Relaxed crystal structures

TiTa2N2 (R-3m), relaxed in r2SCAN:
{"group": "R-3m", "cell": {"a": 3.024, "c": 22.355}, "sites": [["Ti", "3a", 0, 0, 0], ["Ta", "6c", 0, 0, 0.2213], ["N", "6c", 0, 0, 0.3879]]}

Ta2ReN (R-3m), relaxed in r2SCAN:
{"group": "R-3m", "cell": {"a": 3.047, "c": 20.558}, "sites": [["Re", "3a", 0, 0, 0], ["Ta", "6c", 0, 0, 0.2288], ["N", "3b", 0, 0, 0.5]]}

Ta9N4 (R-3m), relaxed in r2SCAN:
{"group": "R-3m", "cell": {"a": 9.149, "c": 14.786}, "sites": [["Ta", "18h", 0.1122, 0.8878, 0.0808], ["Ta", "18h", 0.4448, 0.5552, 0.0824], ["Ta", "18h", 0.7771, 0.2229, 0.0828], ["N", "6c", 0, 0, 0.3336], ["N", "18g", 0.3351, 0, 0.5]]}

V9N4 (R-3m), relaxed in r2SCAN:
{"group": "R-3m", "cell": {"a": 8.432, "c": 13.498}, "sites": [["V", "18h", 0.1143, 0.8857, 0.0793], ["V", "18h", 0.446, 0.554, 0.0815], ["V", "18h", 0.779, 0.221, 0.0825], ["N", "6c", 0, 0, 0.3324], ["N", "18g", 0.3342, 0, 0.5]]}

TiTa4N5 (R-3m), relaxed in r2SCAN:
{"group": "R-3m", "cell": {"a": 2.958, "c": 41.41}, "sites": [["Ti", "3a", 0, 0, 0], ["Ta", "6c", 0, 0, 0.27], ["Ta", "6c", 0, 0, 0.2006], ["N", "6c", 0, 0, 0.364], ["N", "6c", 0, 0, 0.4316], ["N", "3b", 0, 0, 0.5]]}

Ta4N3 (R-3m), relaxed in r2SCAN:
{"group": "R-3m", "cell": {"a": 2.94, "c": 33.206}, "sites": [["Ta", "6c", 0, 0, 0.2909], ["Ta", "6c", 0, 0, 0.2042], ["N", "3a", 0, 0, 0], ["N", "6c", 0, 0, 0.0848]]}

Ta8Nb4N11 (R-3m), relaxed in r2SCAN:
{"group": "R-3m", "cell": {"a": 2.942, "c": 102.474}, "sites": [["Nb", "6c", 0, 0, 0.3196], ["Ta", "6c", 0, 0, 0.2916], ["Ta", "6c", 0, 0, 0.2634], ["Ta", "6c", 0, 0, 0.2353], ["Ta", "6c", 0, 0, 0.2071], ["Nb", "6c", 0, 0, 0.179], ["N", "3a", 0, 0, 0], ["N", "6c", 0, 0, 0.0279], ["N", "6c", 0, 0, 0.0558], ["N", "6c", 0, 0, 0.084], ["N", "6c", 0, 0, 0.112], ["N", "6c", 0, 0, 0.1398]]}

TiTa4N5 (R-3m), relaxed in r2SCAN:
{"group": "R-3m", "cell": {"a": 2.95, "c": 83.411}, "sites": [["Ti", "6c", 0, 0, 0.3191], ["Ta", "6c", 0, 0, 0.0462], ["Ta", "6c", 0, 0, 0.0808], ["Ta", "6c", 0, 0, 0.1153], ["Ta", "6c", 0, 0, 0.1498], ["N", "3a", 0, 0, 0], ["N", "6c", 0, 0, 0.3633], ["N", "6c", 0, 0, 0.397], ["N", "6c", 0, 0, 0.4314], ["N", "6c", 0, 0, 0.4659], ["N", "3b", 0, 0, 0.5]]}

Ta6N5 (R-3m), relaxed in r2SCAN:
{"group": "R-3m", "cell": {"a": 2.95, "c": 49.819}, "sites": [["Ta", "6c", 0, 0, 0.3616], ["Ta", "6c", 0, 0, 0.4192], ["Ta", "6c", 0, 0, 0.1913], ["N", "3a", 0, 0, 0], ["N", "6c", 0, 0, 0.057], ["N", "6c", 0, 0, 0.1134]]}

Ta20N19 (R-3m), relaxed in r2SCAN:
{"group": "R-3m", "cell": {"a": 2.936, "c": 171.72}, "sites": [["Ta", "6c", 0, 0, 0.3251], ["Ta", "6c", 0, 0, 0.3083], ["Ta", "6c", 0, 0, 0.2915], ["Ta", "6c", 0, 0, 0.2747], ["Ta", "6c", 0, 0, 0.2579], ["Ta", "6c", 0, 0, 0.2411], ["Ta", "6c", 0, 0, 0.2243], ["Ta", "6c", 0, 0, 0.2075], ["Ta", "6c", 0, 0, 0.1907], ["Ta", "6c", 0, 0, 0.1739], ["N", "3a", 0, 0, 0], ["N", "6c", 0, 0, 0.0166], ["N", "6c", 0, 0, 0.0334], ["N", "6c", 0, 0, 0.0502], ["N", "6c", 0, 0, 0.067], ["N", "6c", 0, 0, 0.0838], ["N", "6c", 0, 0, 0.1006], ["N", "6c", 0, 0, 0.1174], ["N", "6c", 0, 0, 0.1342], ["N", "6c", 0, 0, 0.1508]]}

TaWCN (P3m1), relaxed in r2SCAN:
{"group": "P3m1", "cell": {"a": 2.926, "c": 5.742}, "sites": [["Ta", "1a", 0, 0, 0], ["W", "1a", 0, 0, 0.496], ["C", "1b", "1/3", "2/3", 0.2608], ["N", "1b", "1/3", "2/3", 0.7385]]}

TaN (R-3m), relaxed in r2SCAN:
{"group": "R-3m", "cell": {"a": 2.933, "c": 43.249}, "sites": [["Ta", "3a", 0, 0, 0], ["Ta", "6c", 0, 0, 0.0673], ["Ta", "6c", 0, 0, 0.134], ["N", "6c", 0, 0, 0.368], ["N", "6c", 0, 0, 0.4341], ["N", "3b", 0, 0, 0.5]]}

Ta9C2N7 (R-3m), relaxed in r2SCAN:
{"group": "R-3m", "cell": {"a": 2.978, "c": 76.184}, "sites": [["Ta", "3a", 0, 0, 0], ["Ta", "6c", 0, 0, 0.2984], ["Ta", "6c", 0, 0, 0.2604], ["Ta", "6c", 0, 0, 0.2227], ["Ta", "6c", 0, 0, 0.1851], ["C", "6c", 0, 0, 0.3508], ["N", "6c", 0, 0, 0.388], ["N", "6c", 0, 0, 0.4252], ["N", "6c", 0, 0, 0.4628], ["N", "3b", 0, 0, 0.5]]}

Ta5CN4 (R-3m), relaxed in r2SCAN:
{"group": "R-3m", "cell": {"a": 2.968, "c": 127.865}, "sites": [["Ta", "3a", 0, 0, 0], ["Ta", "6c", 0, 0, 0.3125], ["Ta", "6c", 0, 0, 0.2898], ["Ta", "6c", 0, 0, 0.2673], ["Ta", "6c", 0, 0, 0.2448], ["Ta", "6c", 0, 0, 0.2223], ["Ta", "6c", 0, 0, 0.1998], ["Ta", "6c", 0, 0, 0.1772], ["C", "6c", 0, 0, 0.3438], ["C", "3b", 0, 0, 0.5], ["N", "6c", 0, 0, 0.3659], ["N", "6c", 0, 0, 0.3882], ["N", "6c", 0, 0, 0.4106], ["N", "6c", 0, 0, 0.4331], ["N", "6c", 0, 0, 0.4555], ["N", "6c", 0, 0, 0.4778]]}

TiTa4N5 (P63/mmc), relaxed in r2SCAN:
{"group": "P6_3/mmc", "cell": {"a": 2.948, "c": 55.771}, "sites": [["Ti", "4f", "1/3", "2/3", 0.5213], ["Ta", "4e", 0, 0, 0.0692], ["Ta", "4e", 0, 0, 0.1208], ["Ta", "4e", 0, 0, 0.1725], ["Ta", "4e", 0, 0, 0.2242], ["N", "2a", 0, 0, 0], ["N", "4f", "1/3", "2/3", 0.0449], ["N", "4f", "1/3", "2/3", 0.0952], ["N", "4f", "1/3", "2/3", 0.1467], ["N", "4f", "1/3", "2/3", 0.1984], ["N", "2c", "1/3", "2/3", 0.25]]}

TiTa4N5 (P-62m), relaxed in r2SCAN:
{"group": "P-62m", "cell": {"a": 5.171, "c": 14.534}, "sites": [["Ti", "1a", 0, 0, 0], ["Ti", "2e", 0, 0, 0.3989], ["Ta", "2e", 0, 0, 0.2002], ["Ta", "4h", "1/3", "2/3", 0.0993], ["Ta", "4h", "1/3", "2/3", 0.3013], ["Ta", "2d", "1/3", "2/3", 0.5], ["N", "3f", 0.3862, 0, 0], ["N", "6i", 0.3902, 0, 0.2], ["N", "6i", 0.3854, 0, 0.4003]]}

TiTa4N5 (R-3m), relaxed in r2SCAN:
{"group": "R-3m", "cell": {"a": 2.947, "c": 167.381}, "sites": [["Ti", "6c", 0, 0, 0.3409], ["Ti", "6c", 0, 0, 0.0219], ["Ta", "6c", 0, 0, 0.2955], ["Ta", "6c", 0, 0, 0.2783], ["Ta", "6c", 0, 0, 0.2611], ["Ta", "6c", 0, 0, 0.2439], ["Ta", "6c", 0, 0, 0.2267], ["Ta", "6c", 0, 0, 0.2095], ["Ta", "6c", 0, 0, 0.1923], ["Ta", "6c", 0, 0, 0.1751], ["N", "3a", 0, 0, 0], ["N", "6c", 0, 0, 0.3185], ["N", "6c", 0, 0, 0.363], ["N", "6c", 0, 0, 0.3798], ["N", "6c", 0, 0, 0.397], ["N", "6c", 0, 0, 0.4142], ["N", "6c", 0, 0, 0.4314], ["N", "6c", 0, 0, 0.4486], ["N", "6c", 0, 0, 0.4658], ["N", "6c", 0, 0, 0.483], ["N", "3b", 0, 0, 0.5]]}
